Relaxed surfaces of Ta2Ge2C (P63/mmc)

Miller indices refer to the conventional cell with roughly a = 3.2 Å, c = 17.5 Å. A slab's termination, or an adsorbate's site, needn't be the most stable one. Unless it was free, the lattice is the bulk crystal's, which may come from another functional.

A (0001) slab with O added as an adsorbate (8 C, 16 Ge, 1 O and 16 Ta atoms), relaxed in r2SCAN with the first 20 atoms held:
41
Lattice="6.3847 0 0 -3.1924 5.5293 0 0 0 29.9683" pbc="T T F"
Ge 0 1.843 5.959
Ge 3.192 1.843 5.959
Ge -1.596 4.608 5.959
Ge 1.596 4.608 5.959
Ta 1.596 0.922 8.189
Ta 4.789 0.922 8.189
Ta 0 3.686 8.189
Ta 3.192 3.686 8.189
C 0 0 9.372
C 3.192 0 9.372
C -1.596 2.765 9.372
C 1.596 2.765 9.372
Ta 0 1.843 10.576
Ta 3.192 1.843 10.576
Ta -1.596 4.608 10.576
Ta 1.596 4.608 10.576
Ge 1.596 0.922 12.535
Ge 4.789 0.922 12.535
Ge 0 3.686 12.535
Ge 3.192 3.686 12.535
Ge 1.596 0.922 14.937
Ge 4.789 0.912 14.937
Ge 0.008 3.691 14.937
Ge 3.184 3.691 14.937
Ta -0.006 1.846 16.904
Ta 3.198 1.846 16.904
Ta -1.596 4.601 16.904
Ta 1.596 4.608 16.91
C 0.018 0.011 18.101
C 3.174 0.011 18.101
C 1.596 2.744 18.101
C -1.596 2.765 18.111
Ta 1.596 0.922 19.321
Ta 4.789 0.914 19.28
Ta 0.006 3.69 19.28
Ta 3.186 3.69 19.28
O 1.596 0.922 21.391
Ge 1.596 4.608 21.504
Ge -0.152 1.931 21.568
Ge 3.344 1.931 21.568
Ge -1.596 4.433 21.568

A (0001) slab (8 C, 16 Ge and 16 Ta atoms), relaxed in r2SCAN with the first 20 atoms held:
40
Lattice="6.3847 0 0 -3.1924 5.5293 0 0 0 29.9683" pbc="T T F"
Ge 0 1.843 5.959
Ge 3.192 1.843 5.959
Ge -1.596 4.608 5.959
Ge 1.596 4.608 5.959
Ta 1.596 0.922 8.189
Ta 4.789 0.922 8.189
Ta 0 3.686 8.189
Ta 3.192 3.686 8.189
C 0 0 9.372
C 3.192 0 9.372
C -1.596 2.765 9.372
C 1.596 2.765 9.372
Ta 0 1.843 10.576
Ta 3.192 1.843 10.576
Ta -1.596 4.608 10.576
Ta 1.596 4.608 10.576
Ge 1.596 0.922 12.535
Ge 4.789 0.922 12.535
Ge 0 3.686 12.535
Ge 3.192 3.686 12.535
Ge 1.596 0.922 14.938
Ge 4.789 0.922 14.942
Ge 0 3.686 14.942
Ge 3.193 3.686 14.942
Ta 0.008 1.838 16.903
Ta 3.184 1.838 16.903
Ta -1.596 4.617 16.903
Ta 1.596 4.608 16.895
C 0.018 0.011 18.115
C 3.174 0.011 18.115
C 1.596 2.743 18.115
C -1.596 2.765 18.095
Ta 4.789 0.917 19.271
Ta 0.004 3.689 19.271
Ta 3.188 3.689 19.271
Ta 1.596 0.922 19.379
Ge -0.176 1.945 21.518
Ge 3.368 1.945 21.518
Ge -1.596 4.405 21.518
Ge 1.596 4.608 21.506

A (0001) slab (8 C, 16 Ge and 16 Ta atoms), relaxed in HSE06+D4 with the first 20 atoms held:
40
Lattice="6.3847 0 0 -3.1924 5.5293 0 0 0 29.9683" pbc="T T F"
Ge 0 1.843 5.959
Ge 3.192 1.843 5.959
Ge -1.596 4.608 5.959
Ge 1.596 4.608 5.959
Ta 1.596 0.922 8.189
Ta 4.789 0.922 8.189
Ta 0 3.686 8.189
Ta 3.192 3.686 8.189
C 0 0 9.372
C 3.192 0 9.372
C -1.596 2.765 9.372
C 1.596 2.765 9.372
Ta 0 1.843 10.576
Ta 3.192 1.843 10.576
Ta -1.596 4.608 10.576
Ta 1.596 4.608 10.576
Ge 1.596 0.922 12.535
Ge 4.789 0.922 12.535
Ge 0 3.686 12.535
Ge 3.192 3.686 12.535
Ge 1.596 0.922 14.933
Ge 4.789 0.923 14.933
Ge -0.002 3.685 14.933
Ge 3.194 3.685 14.933
Ta 0 1.843 16.886
Ta 3.192 1.843 16.886
Ta -1.596 4.608 16.886
Ta 1.596 4.608 16.885
C 3.193 -0.001 18.072
C 6.384 -0.001 18.072
C -1.596 2.765 18.07
C 1.596 2.766 18.072
Ta 1.596 0.922 19.239
Ta 4.789 0.921 19.239
Ta 0 3.686 19.239
Ta 3.192 3.686 19.239
Ge -0.005 1.846 21.515
Ge 3.197 1.846 21.515
Ge -1.596 4.602 21.515
Ge 1.596 4.608 21.513

A (0001) slab with O added as an adsorbate (8 C, 16 Ge, 1 O and 16 Ta atoms), relaxed in HSE06+D4 with the first 20 atoms held:
41
Lattice="6.3847 0 0 -3.1924 5.5293 0 0 0 29.9683" pbc="T T F"
Ge 0 1.843 5.959
Ge 3.192 1.843 5.959
Ge -1.596 4.608 5.959
Ge 1.596 4.608 5.959
Ta 1.596 0.922 8.189
Ta 4.789 0.922 8.189
Ta 0 3.686 8.189
Ta 3.192 3.686 8.189
C 0 0 9.372
C 3.192 0 9.372
C -1.596 2.765 9.372
C 1.596 2.765 9.372
Ta 0 1.843 10.576
Ta 3.192 1.843 10.576
Ta -1.596 4.608 10.576
Ta 1.596 4.608 10.576
Ge 1.596 0.922 12.535
Ge 4.789 0.922 12.535
Ge 0 3.686 12.535
Ge 3.192 3.686 12.535
Ge 1.596 0.922 14.927
Ge 4.789 0.918 14.927
Ge 0.003 3.688 14.927
Ge 3.189 3.688 14.927
Ta 0 1.843 16.879
Ta 3.192 1.843 16.879
Ta -1.596 4.608 16.879
Ta 1.596 4.608 16.886
C 0.014 0.008 18.052
C 3.178 0.008 18.052
C 1.596 2.749 18.052
C -1.596 2.765 18.061
Ta 4.789 0.914 19.216
Ta 0.007 3.69 19.216
Ta 3.185 3.69 19.216
Ta 1.596 0.922 19.256
O 1.596 0.922 21.317
Ge -0.134 1.921 21.497
Ge 3.327 1.921 21.497
Ge -1.596 4.453 21.497
Ge 1.596 4.608 21.514
